Relaxed structures from a DFT study of interstitial O near the interface of amorphous HfO2 on amorphous InGaZn4O7

They can include metastable forms and reference structures, such as a clean host or a free molecule. Learned potentials proposed many of the starting structures, and made any amorphous part.

A periodic cell (Ga22Hf80In22O315Zn88, charge -1, net moment 1 μB), relaxed in HSE06:
527
Lattice="11 11 0 -11 11 0 0 0 26.5684" pbc="T T T"
O -6.61 8.6 0.129
O 4.4 8.597 0.134
O -0.059 18.107 0.548
O -0.052 7.111 0.553
O 2.947 6.474 0.651
O 2.936 17.474 0.662
In 1.458 2.518 0.834
In 1.468 13.512 0.838
O -4.232 8.956 0.915
O 6.773 8.955 0.919
O -1.291 9.494 0.873
O -1.287 20.492 0.879
Zn 0.152 10.785 1.044
Zn 0.153 21.788 1.044
Zn -3.663 7.09 1.102
Zn -3.658 18.089 1.103
O -4.843 5.542 1.315
O -4.84 16.538 1.314
Zn -8.142 8.366 1.442
Zn 2.859 8.366 1.431
O 1.868 9.97 1.45
Zn -5.097 12.774 1.417
Zn 5.898 12.779 1.427
O 1.281 4.477 1.451
O -9.141 9.963 1.469
O -5.849 10.965 1.504
O 5.159 10.965 1.51
O 1.275 15.468 1.461
In -3.023 10.496 1.571
In 7.982 10.498 1.571
O -0.143 1.586 2.011
Zn 4.42 6.04 1.973
O -0.139 12.582 2.013
Zn 4.417 17.035 1.98
Zn -7.69 11.072 2.149
Zn -0.841 7.917 2.179
Zn 3.318 11.066 2.16
Zn -0.841 18.917 2.178
O -3.176 12.424 2.273
O 7.819 12.427 2.271
Zn -5.478 9.143 2.494
Zn 5.529 9.143 2.497
O -8.387 12.873 2.459
O 2.622 12.87 2.462
O -5.598 14.208 2.587
O 5.39 14.226 2.575
O -2.124 4.123 2.69
Zn -4.102 4.371 2.708
O -2.118 15.121 2.686
Zn -4.098 15.363 2.706
Ga -1.706 2.365 2.754
O -2.58 7.245 2.777
Ga -1.702 13.362 2.756
O -2.577 18.237 2.782
O -6.786 7.812 2.886
O 4.216 7.815 2.881
Zn 1.476 5.191 3.185
Zn 1.472 16.179 3.199
O 3.458 5.422 3.601
O -3.981 9.964 3.57
O 7.035 9.956 3.57
O 3.45 16.419 3.607
Zn 0.975 1.859 3.713
O 0.109 6.511 3.66
Zn 0.983 12.849 3.706
In -7.271 14.214 3.719
In 3.732 14.214 3.727
O 0.106 17.507 3.662
O -0.756 9.178 3.908
O -0.757 20.176 3.92
O -7.053 10.611 4.015
O 3.96 10.604 4.022
In -1.978 5.714 4.122
In -1.969 16.703 4.124
O 1.719 3.545 4.403
Zn -2.806 8.691 4.423
Zn 8.2 8.676 4.422
Zn -5.253 11.211 4.421
Zn 5.766 11.206 4.419
O 1.719 14.53 4.421
O -1.05 1.893 4.49
O -1.052 12.892 4.496
O -3.932 4.902 4.624
Ga 3.597 7.048 4.613
O 2.175 8.371 4.582
O -3.923 15.886 4.625
Ga 3.589 18.043 4.622
O 2.168 19.371 4.58
Zn -0.881 10.954 4.704
Zn 10.118 10.956 4.713
Ga 0.391 7.964 4.769
Ga 0.387 18.957 4.773
O -6.002 13.093 5.047
O 5.015 13.086 5.025
O -9.757 11.32 5.108
O 1.241 11.302 5.077
Ga -8.295 10.049 5.171
Ga 2.719 10.046 5.183
Zn -4.648 14.378 5.507
Zn 6.357 14.38 5.494
O -2.735 7.212 5.656
O -5.978 7.407 5.716
O 5.032 7.396 5.71
O -2.732 18.201 5.666
Zn 1.029 4.71 5.863
O -0.978 4.978 5.854
Zn 1.033 15.691 5.891
O -0.974 15.969 5.861
Zn -1.452 3.076 6.092
Zn -4.497 6.172 6.099
O -2.156 10.434 6.07
O 8.868 10.448 6.097
Zn -1.45 14.068 6.098
Zn -4.49 17.162 6.082
O 2.368 6.109 6.214
O 2.361 17.106 6.208
O -5.039 10.862 6.414
O 5.983 10.854 6.406
O 0.068 7.966 6.571
Ga 1.155 12.351 6.63
O 0.068 18.958 6.579
Ga 1.154 1.362 6.666
O -3.25 13.434 6.74
O 7.75 13.441 6.714
Zn -5.715 8.971 6.843
Zn 5.298 8.966 6.841
Zn 4.648 12.33 6.755
Zn -6.352 12.352 6.785
O 0.463 3.025 6.886
O -7.754 9.52 6.889
O 3.269 9.498 6.895
Ga -3.351 11.524 6.934
Ga 7.657 11.535 6.95
O 0.455 14.007 6.912
O -5.653 15.524 6.901
O 5.315 15.532 6.874
In -1.572 6.592 7.312
Zn -0.862 9.597 7.309
O 2.825 12.105 7.34
In -1.558 17.588 7.322
Zn -0.856 20.6 7.338
O -8.172 12.147 7.406
Zn 3.707 5.367 7.458
Zn 2.006 7.726 7.533
Zn 3.68 16.358 7.478
Zn 1.966 18.701 7.542
O 0.072 0.323 7.739
O 0.034 11.337 7.682
O -3.422 5.606 7.979
O -3.394 16.569 7.994
O -4.762 8.353 8.445
O 6.257 8.372 8.441
In 6.506 14.729 8.422
Ga -8.352 10.481 8.476
Ga 2.68 10.505 8.494
O -5.798 13.071 8.534
O 5.168 13.064 8.483
In -4.446 14.715 8.454
Zn 0.673 3.99 8.652
O -0.323 5.657 8.715
O -1.681 8.441 8.7
O -3.333 11.275 8.741
Zn 0.612 14.913 8.705
O -0.331 16.611 8.725
O -1.669 19.442 8.715
O 3.494 6.935 8.756
O 1.445 9.161 8.835
O 7.699 11.312 8.759
O 3.425 17.932 8.768
O 2.629 4.211 8.924
O 2.564 15.2 8.91
O 1.428 20.134 8.861
Zn -7.711 13.401 9.224
Zn 3.297 13.421 9.226
Ga 0.247 11.964 9.41
Ga 0.226 0.957 9.472
O -6.825 10.267 9.618
O 4.191 10.303 9.642
Zn -5.265 11.544 9.576
Zn 5.748 11.612 9.597
In -4.252 17.547 9.621
O -0.194 2.675 9.739
In -4.262 6.51 9.665
Zn -6.463 8.318 9.682
Zn 4.561 8.364 9.709
In -3.356 9.375 9.826
O -8.958 11.809 9.822
O 2.046 11.866 9.781
O -0.364 13.619 9.791
In 7.656 9.424 9.852
O 5.276 16.036 10.049
O -5.63 15.971 10.084
In -0.158 8.983 10.174
In -0.152 19.953 10.225
O 7.224 14.22 10.323
In 3.332 5.634 10.421
O -0.884 10.934 10.371
Zn -2.735 12.37 10.423
O -3.663 14.132 10.415
In 3.244 16.618 10.43
Ga -0.706 6.011 10.457
O 10.131 10.943 10.496
Zn 8.186 12.458 10.504
Ga -0.715 16.942 10.466
O -2.555 6.108 10.896
O 6.244 8.093 10.947
O -2.56 17.095 10.856
O 0.523 7.263 11.021
O -4.816 8.104 10.955
O 0.505 18.177 11.049
O -4.118 11.048 11.082
O 6.876 11.083 11.098
O -6.991 13.136 11.101
O 4.042 13.2 11.067
Zn -5.46 14.382 11.378
Zn 5.543 14.476 11.396
O -2.025 19.831 11.447
O 3.762 7.438 11.544
O -2.047 8.908 11.465
In -7.707 11.034 11.487
O -7.288 7.409 11.6
In 3.433 11.099 11.577
Zn -2.556 15.264 11.618
Zn -0.12 2.796 11.668
Zn -2.487 4.241 11.682
O -0.398 4.723 11.701
Zn -0.248 13.626 11.747
O -0.542 15.565 11.695
O -1.956 2.327 12.018
O -9.397 9.929 12
O 1.67 10.033 11.992
Zn 2.043 8.161 12.066
O 2.374 15.768 12.139
O 2.511 4.792 12.167
Zn -1.495 10.634 12.241
Zn 1.973 19.051 12.155
Zn 9.529 10.503 12.312
O -1.924 12.601 12.301
Zn 2.669 2.803 12.364
Zn 2.734 13.775 12.428
Zn -2.715 7.427 12.538
Zn -2.707 18.364 12.505
Ga -5.857 8.085 12.618
Ga 5.206 8.078 12.621
O -6.294 9.948 12.7
O 4.832 9.899 12.698
Zn -4.539 10.836 12.941
O 0.989 1.956 12.96
Zn 0.71 5.575 13.049
O 1.01 12.952 12.989
Zn 6.562 10.956 13.051
Zn 0.563 16.428 13.084
O -5.843 14.96 13.241
O 5.099 15.171 13.196
O 6.54 6.967 13.367
O -4.483 7.089 13.416
O -7.352 11.958 13.531
O 3.687 12.063 13.495
O -2.795 15.086 13.545
O 8.504 11.388 13.63
O -2.763 4.227 13.664
O 1.49 7.27 13.689
Zn 1.128 10.911 13.722
Zn -9.936 10.777 13.751
O -4.447 12.626 13.84
O 6.513 12.926 13.767
Ga 8.399 13.273 13.802
Zn 3.451 16.089 13.796
O -1.444 17.572 13.834
O 1.514 18.074 13.758
Zn 3.508 4.914 13.872
O -1.496 6.765 13.932
O -0.752 10.01 13.887
Ga -2.708 13.273 13.88
Zn -4.469 16.082 13.909
O -0.643 20.716 13.931
Zn -4.468 5.14 13.976
Zn -0.224 8.148 14.301
O -3.793 9.617 14.268
O 2.931 2.981 14.39
O 6.987 9.42 14.391
O 2.918 14.265 14.448
Zn -0.199 18.939 14.36
O 0.137 4.549 14.629
O 4.493 8.025 14.591
O -6.492 8.162 14.633
Zn 4.129 10.354 14.581
Hf 4.822 13.322 14.7
O -0.079 15.29 14.679
Zn -6.864 10.214 14.755
Hf -6.15 13.265 14.772
O 2.295 9.756 14.949
Hf 0.87 2.663 14.982
O -8.744 9.703 14.966
Hf 1.111 13.702 15.008
O -1.274 2.298 15.238
O -1.667 12.543 15.205
Hf -1.683 5.228 15.283
Hf 8.708 10.154 15.263
Hf 2.596 7.707 15.396
Hf -2.221 10.35 15.376
Hf -1.746 16.254 15.373
O 3.007 5.704 15.527
Hf 6.473 7.771 15.511
Hf -4.457 7.868 15.508
O -10.053 11.773 15.53
Hf 2.585 18.703 15.471
O -3.725 5.971 15.63
O 1.004 11.847 15.584
O -3.777 16.822 15.607
O 3.081 16.761 15.572
O -6.208 11.669 16.027
O 4.877 11.712 15.986
O 0.654 7.97 16.121
O -5.974 14.758 16.091
O 5.064 14.817 16.106
O -2.5 19.185 16.059
O -2.548 8.417 16.157
O -2.818 14.737 16.248
O 0.662 18.882 16.185
O -2.853 3.919 16.374
O 7.724 11.548 16.407
O -0.721 10.017 16.619
O -3.449 11.464 16.561
O -0.802 20.958 16.622
O 1.763 3.26 16.764
O 1.808 14.291 16.845
Hf -9.736 10.256 16.859
Hf 1.336 10.258 16.857
O 5.358 6.543 17.036
O -5.603 6.607 17.031
O -5.187 9.131 16.956
O 5.904 9.081 16.984
O -1.184 6.052 17.139
Hf 3.304 4.587 17.223
O -8.107 8.74 17.243
O 2.92 8.714 17.194
Hf 8.81 13.17 17.172
Hf 3.37 15.598 17.217
O -1.18 16.987 17.167
Hf -2.264 13.062 17.253
Hf -4.407 4.793 17.395
Hf -0.908 8.038 17.436
Hf -4.423 15.696 17.401
Hf -0.927 19.013 17.453
Hf 5.948 11.06 17.611
Hf -5.125 11.057 17.696
O -9.065 11.673 18.044
O -0.721 3.536 18.109
O 1.948 11.681 18.079
O -0.758 14.482 18.082
Hf -6.519 7.921 18.21
Hf 4.495 7.927 18.189
O -0.822 1.042 18.261
O -0.842 12.013 18.318
O -3.768 13.832 18.347
O 7.269 13.816 18.325
O 2.972 6.205 18.387
O 3.007 17.219 18.4
Hf 0.909 2.279 18.508
Hf 0.911 13.277 18.527
O -6.127 15.231 18.527
O 0.345 9.36 18.636
O 4.905 15.272 18.56
O -3.336 16.762 18.748
O 0.291 20.386 18.65
O -3.316 5.861 18.805
O -2.228 8.643 18.935
O 4.761 9.906 18.897
O 7.515 11.218 18.95
O -2.261 19.63 18.905
O -6.21 9.851 19.001
O -3.492 11.264 19.026
O 2.333 3.777 19.172
Hf -1.428 5.124 19.194
O -5.912 12.454 19.226
O 5.12 12.484 19.194
O 2.339 14.782 19.222
Hf -1.457 16.069 19.202
O 0.315 6.831 19.377
O 0.336 17.856 19.376
Hf 9.39 10.587 19.514
Hf -1.627 10.577 19.582
O 5.645 7.44 19.848
O -5.372 7.4 19.857
Hf 1.849 5.649 20.119
Hf -6.809 14.19 20.116
Hf 4.208 14.209 20.115
Hf 1.858 16.659 20.121
Hf 7.214 12.967 20.249
Hf -3.333 7.644 20.29
Hf 7.671 7.692 20.319
Hf -3.787 12.953 20.345
O -2.359 3.637 20.386
Hf 1.071 8.732 20.368
O -2.348 14.597 20.391
Hf 1.059 19.735 20.368
O 0.636 1.977 20.518
Hf 4.371 10.954 20.511
O 0.65 12.969 20.531
O -8.601 10.281 20.558
O 2.41 10.272 20.554
Hf -6.643 10.932 20.579
O -0.05 4.65 20.744
O 2.752 7.539 20.672
O -0.057 15.646 20.733
O 2.739 18.549 20.7
O 8.988 12.108 20.782
O -2.006 12.092 20.863
O -2.017 17.378 20.929
O -1.996 6.39 20.959
O -0.121 21.317 21.043
O -0.109 10.306 21.055
O -5.1 14.384 21.118
O 5.922 14.366 21.122
O 3.555 4.928 21.206
O -7.668 12.63 21.194
O 3.344 12.625 21.176
O 3.584 15.967 21.22
O -2.638 9.491 21.3
O 8.372 9.493 21.271
O -4.837 11.483 21.443
O 6.177 11.486 21.386
Hf -1.004 2.717 21.557
Hf -0.968 13.705 21.571
Hf -6.298 7.349 21.691
Hf 4.696 7.388 21.683
Hf -9.429 11.682 21.832
Hf 1.601 11.668 21.842
O -6.285 9.411 21.917
O 4.714 9.44 21.876
O -0.032 7.966 22.081
O -0.043 18.959 22.065
O -4.281 7.954 22.165
O 6.713 7.991 22.176
O 1.411 5.913 22.335
O 1.399 16.9 22.333
Hf -0.764 5.864 22.476
Hf -0.777 16.869 22.466
O 5.756 5.874 22.626
O -5.229 5.852 22.658
Hf -4.392 10.002 22.723
Hf 6.582 10.049 22.716
O -3.165 13.504 22.67
O 7.897 13.508 22.688
Hf -1.114 9.836 22.847
Hf -1.113 20.84 22.834
O -0.165 1.128 22.935
O -0.144 12.13 22.941
O 1.745 3.232 22.968
O -9.377 9.704 23.005
O 1.653 9.708 23.016
O 1.746 14.238 22.974
Hf 6.57 15.032 22.968
Hf -4.452 15.056 22.976
O -0.688 3.909 23.195
Hf 2.959 4.652 23.159
O -0.699 14.916 23.192
Hf 2.967 15.659 23.165
O 3.579 7.266 23.372
O -2.72 16.471 23.439
O 3.573 18.226 23.378
Hf 1.549 18.689 23.445
O -2.705 5.462 23.453
Hf 1.549 7.695 23.463
O -2.712 10.86 23.568
O 8.287 10.859 23.551
O -6.368 14.466 23.636
O 4.637 14.46 23.629
O -2.16 8.248 23.792
O -8.649 11.97 23.781
O 2.364 11.974 23.787
O -2.153 19.244 23.78
Hf -3.885 7.047 24.1
Hf -3.885 18.068 24.094
O -5.269 11.572 24.235
O 5.742 11.574 24.209
Hf 0.545 2.444 24.478
O -0.027 6.706 24.49
O -4.93 8.867 24.504
O 6.051 8.873 24.503
Hf 0.55 13.443 24.484
O -0.029 17.709 24.477
Hf -3.246 12.485 24.647
Hf 7.775 12.484 24.648
O -0.208 9.648 24.737
O -0.222 20.662 24.739
Hf -6.939 12.86 24.849
Hf 4.068 12.864 24.847
Zn -1.85 4.112 24.891
O 2.471 5.664 24.867
Zn -1.855 15.108 24.89
O 2.467 16.645 24.884
Hf -9.165 10.413 24.999
Hf 1.848 10.414 25.009
O 7.185 14.549 24.968
O -3.813 14.56 24.967
O -1.447 2.078 25.117
O -1.456 13.077 25.093
O 5.602 6.098 25.244
O -5.403 6.104 25.262
O 2.158 8.395 25.281
O 2.152 19.392 25.263
Hf -7.097 7.138 25.484
Hf 3.916 7.147 25.474
O 2.404 2.884 25.585
Hf -1.149 8.086 25.645
O 2.409 13.881 25.591
Hf -1.145 19.088 25.636
O 0.002 4.089 25.729
O -7.335 11.003 25.743
O 3.681 11.003 25.741
O -0.004 15.084 25.73
O -2.805 6.983 25.913
O -2.811 17.999 25.907
O 0.822 0.87 26.046
O 0.82 11.872 26.044
Hf -5.441 10.164 26.058
Hf 5.567 10.161 26.063
O -3.718 11.366 26.31
O 7.29 11.354 26.301
Zn -5.095 15.385 26.259
Zn 5.906 15.383 26.261
Hf 1.087 5.643 26.388
O -5.888 13.583 26.365
O 5.118 13.578 26.366
Hf 1.081 16.634 26.398
